Relaxed structures: Fm-3m PtIn2(111) on P63/mmc GaS(0001)

4 cells of PtIn2(111) on 7 of GaS(0001), with [01-1] along [5-4-10]; the film is strained by +4.8% and +4.8% in the plane and −4.6% along its normal. The learned potential PET-MAD placed the film on the substrate, for up to three pairs of terminations. DFT then relaxed up to 6 Å on each side of the interface, with the rest of the substrate held and the rest of the film rigid, and the same atoms of each slab alone.

The interface (42 Ga, 32 In, 16 Pt and 42 S atoms), relaxed in r2SCAN+rVV10:
132
Lattice="-1.7892 9.2969 0 -7.1568 -6.198 0 0 0 48" pbc="T T F"
S -7.157 -4.129 6.749
S -5.368 -1.03 6.749
S -1.789 -1.03 6.749
S -7.157 2.069 6.749
S -3.578 2.069 6.749
S -5.367 5.168 6.749
S -1.789 5.168 6.749
Ga -7.157 -2.063 7.83
Ga -3.579 -2.063 7.83
Ga -5.368 1.036 7.83
Ga -1.789 1.036 7.83
Ga -7.157 4.135 7.83
Ga -3.579 4.135 7.83
Ga -1.789 7.234 7.83
Ga -7.155 -2.067 10.275
Ga -3.576 -2.066 10.275
Ga -5.366 1.032 10.275
Ga -1.787 1.032 10.275
Ga -7.155 4.131 10.275
Ga -3.576 4.131 10.275
Ga -1.787 7.23 10.275
S -7.157 -4.132 11.352
S -5.368 -1.033 11.352
S -1.789 -1.033 11.352
S -7.157 2.066 11.352
S -3.578 2.066 11.352
S -5.368 5.165 11.352
S -1.789 5.165 11.352
S -7.157 -2.066 14.503
S -3.578 -2.066 14.503
S -5.368 1.033 14.503
S -1.789 1.033 14.503
S -7.157 4.132 14.503
S -3.578 4.132 14.503
S -1.789 7.231 14.503
Ga -7.157 -4.132 15.576
Ga -5.368 -1.033 15.576
Ga -1.789 -1.033 15.576
Ga -7.157 2.066 15.576
Ga -3.578 2.066 15.576
Ga -5.368 5.165 15.576
Ga -1.789 5.165 15.576
Ga -7.157 -4.132 18.014
Ga -5.368 -1.033 18.014
Ga -1.789 -1.033 18.014
Ga -7.157 2.066 18.014
Ga -3.578 2.066 18.014
Ga -5.368 5.165 18.014
Ga -1.789 5.165 18.014
S -7.157 -2.066 19.087
S -3.578 -2.066 19.087
S -5.368 1.033 19.087
S -1.789 1.033 19.087
S -7.157 4.132 19.087
S -3.578 4.132 19.087
S -1.789 7.231 19.087
S -7.157 -4.132 22.238
S -5.368 -1.033 22.238
S -1.789 -1.033 22.238
S -7.157 2.066 22.238
S -3.578 2.066 22.238
S -5.368 5.165 22.238
S -1.789 5.165 22.238
Ga -7.155 -2.067 23.31
Ga -3.578 -2.066 23.308
Ga -5.367 1.036 23.299
Ga -1.791 1.033 23.312
Ga -7.16 4.131 23.3
Ga -3.578 4.134 23.312
Ga -1.788 7.229 23.3
Ga -7.165 -2.077 25.745
Ga -3.575 -2.065 25.749
Ga -1.792 1.045 25.748
Ga -5.37 1.062 25.722
Ga -7.183 4.11 25.725
Ga -3.563 4.121 25.749
Ga -1.762 7.215 25.723
S -7.158 -4.137 26.835
S -5.365 -1.009 26.809
S -1.764 -1.045 26.814
S -7.157 2.061 26.839
S -3.582 2.066 26.838
S -5.388 5.148 26.809
S -1.782 5.16 26.835
In -5.263 -0.008 29.707
In -6.151 4.683 29.689
In -2.617 7.761 29.705
In -1.693 3.112 29.753
Pt -7.068 2.064 30.172
Pt -6.171 -2.596 30.276
Pt -2.603 0.521 30.283
Pt -3.481 5.171 30.274
In -7.054 -5.178 30.935
In -7.948 -0.498 30.935
In -4.401 2.596 30.934
In -3.489 -2.065 30.967
In -7.062 2.083 32.905
In -6.168 -2.567 32.976
In -2.587 0.528 32.981
In -3.483 5.178 32.972
Pt -7.048 -5.135 33.657
Pt -3.477 -2.037 33.677
Pt -7.95 -0.473 33.656
Pt -4.377 2.611 33.654
In -5.275 0.005 34.458
In -1.697 3.104 34.458
In -6.17 4.654 34.458
In -2.591 7.753 34.458
In -7.064 -5.159 36.395
In -3.486 -2.059 36.395
In -7.959 -0.51 36.395
In -4.38 2.589 36.395
Pt -5.276 0.007 37.184
Pt -1.697 3.106 37.184
Pt -6.17 4.656 37.184
Pt -2.592 7.755 37.184
In -6.17 -2.572 37.94
In -2.592 0.527 37.94
In -7.065 2.076 37.94
In -3.486 5.175 37.94
In -5.269 0.013 39.925
In -1.691 3.112 39.925
In -6.164 4.662 39.925
In -2.585 7.761 39.925
Pt -6.161 -2.568 40.642
Pt -2.583 0.531 40.642
Pt -7.056 2.081 40.642
Pt -3.478 5.179 40.642
In -7.058 -5.151 41.303
In -3.479 -2.051 41.303
In -7.952 -0.502 41.303
In -4.374 2.597 41.303

The strained slab of Fm-3m PtIn2(111) alone (32 In and 16 Pt atoms), relaxed in r2SCAN+rVV10:
48
Lattice="-1.7892 9.2969 0 -7.1568 -6.198 0 0 0 25.6" pbc="T T F"
In -5.266 0.012 6.975
In -1.688 3.111 6.976
In -6.161 4.661 6.975
In -2.583 7.76 6.975
Pt -6.167 -2.587 7.604
Pt -2.588 0.512 7.604
Pt -7.061 2.062 7.604
Pt -3.483 5.161 7.604
In -7.06 -5.165 8.298
In -3.481 -2.065 8.299
In -7.954 -0.515 8.298
In -4.376 2.583 8.298
In -6.161 -2.558 10.303
In -2.582 0.541 10.303
In -7.055 2.09 10.303
In -3.477 5.189 10.303
Pt -7.05 -5.123 11.029
Pt -3.472 -2.024 11.029
Pt -7.945 -0.475 11.029
Pt -4.366 2.624 11.029
In -5.27 0.016 11.825
In -1.692 3.115 11.825
In -6.165 4.665 11.825
In -2.586 7.764 11.825
In -7.059 -5.147 13.763
In -3.481 -2.049 13.763
In -7.954 -0.499 13.763
In -4.375 2.6 13.763
Pt -5.271 0.018 14.552
Pt -1.692 3.117 14.552
Pt -6.165 4.667 14.552
Pt -2.587 7.766 14.552
In -6.165 -2.561 15.308
In -2.587 0.538 15.308
In -7.06 2.087 15.308
In -3.481 5.186 15.308
In -5.264 0.024 17.292
In -1.686 3.123 17.292
In -6.159 4.673 17.292
In -2.58 7.772 17.292
Pt -6.156 -2.557 18.01
Pt -2.578 0.542 18.01
Pt -7.051 2.092 18.01
Pt -3.473 5.19 18.01
In -7.053 -5.139 18.671
In -3.474 -2.041 18.671
In -7.947 -0.491 18.671
In -4.369 2.608 18.671
